Relaxed point defects in LiIn5S4Se4 (F-43m)

Each is one defect in a periodic cell, named by the atoms that it adds and removes. Nearby atoms may have rearranged, and its site needn't be the most stable one. Unless it was free, the lattice is the bulk crystal's, which may come from another functional.

One In vacancy (In24Li5S20Se20, net moment 1 μB), relaxed in r2SCAN+rVV10:
69
Lattice="0 -10.9843 0 10.9843 5.4921 5.4921 -5.4921 -5.4921 10.9843" pbc="T T T"
S 1.145 -6.708 1.135
Se 1.463 -1.48 1.332
In 1.361 -4.186 1.41
S 3.052 -7.678 3.298
Se 4.101 -1.296 3.942
In 6.974 -6.946 4.029
In 1.364 -1.398 4.035
Se 6.894 1.348 3.963
In -1.356 -9.6 4.06
Se -1.376 -6.91 4.052
Se 1.446 -4.064 4.091
S -1.337 -12.316 4.197
S 6.775 -4.218 4.194
In 4.11 -3.933 4.162
S 1.172 -9.866 4.279
S 4.393 -6.651 4.34
Li 0.085 -5.56 5.408
Li 5.52 -0.008 5.45
Se -1.411 -4.105 6.672
S -1.312 -9.706 6.811
In 1.423 -9.622 6.803
Se 4.119 -9.571 6.849
S 6.771 -6.764 6.752
S 4.238 -4.173 6.824
S 1.288 -1.349 6.791
S 9.634 1.312 6.757
In -1.404 -12.38 6.897
Se 1.449 -6.915 6.859
In 6.971 -4.087 6.896
Se 9.616 -4.123 6.852
Se 6.917 -1.413 6.858
In 9.6 -1.43 6.851
In 4.122 -6.879 7.019
In -2.803 -8.252 8.201
In 8.185 2.738 8.239
In 2.73 -2.746 8.266
In -1.369 -4.167 9.24
Se 1.393 -9.64 9.508
In 4.066 -9.633 9.514
In 1.41 -6.984 9.507
In 6.957 -1.422 9.536
Se -4.008 -15.135 9.574
Se -1.374 -12.523 9.595
In -4.082 -12.424 9.611
Se 6.947 -4.098 9.566
S -4.196 -9.695 9.679
Se 4.083 -6.935 9.654
S -1.266 -6.774 9.697
S 1.249 -4.288 9.721
S 4.236 -1.309 9.703
S 6.722 1.251 9.694
Li 0.048 -11.075 10.921
Li 5.595 -5.549 10.926
Li -5.442 -5.522 10.974
S 4.172 -9.716 12.242
S 1.217 -6.781 12.19
S 6.772 -1.251 12.224
Se 1.401 -12.52 12.321
In -1.395 -7.267 12.293
In 1.727 -4.182 12.31
Se -1.392 -9.831 12.438
Se 6.903 -6.915 12.426
Se 4.3 -4.096 12.372
In 4.095 -1.4 12.37
In 6.868 1.413 12.372
In 2.711 -8.237 13.709
Se 4.116 -1.412 15.046
S 4.173 -6.789 15.109
In 4.107 -4.101 15.08
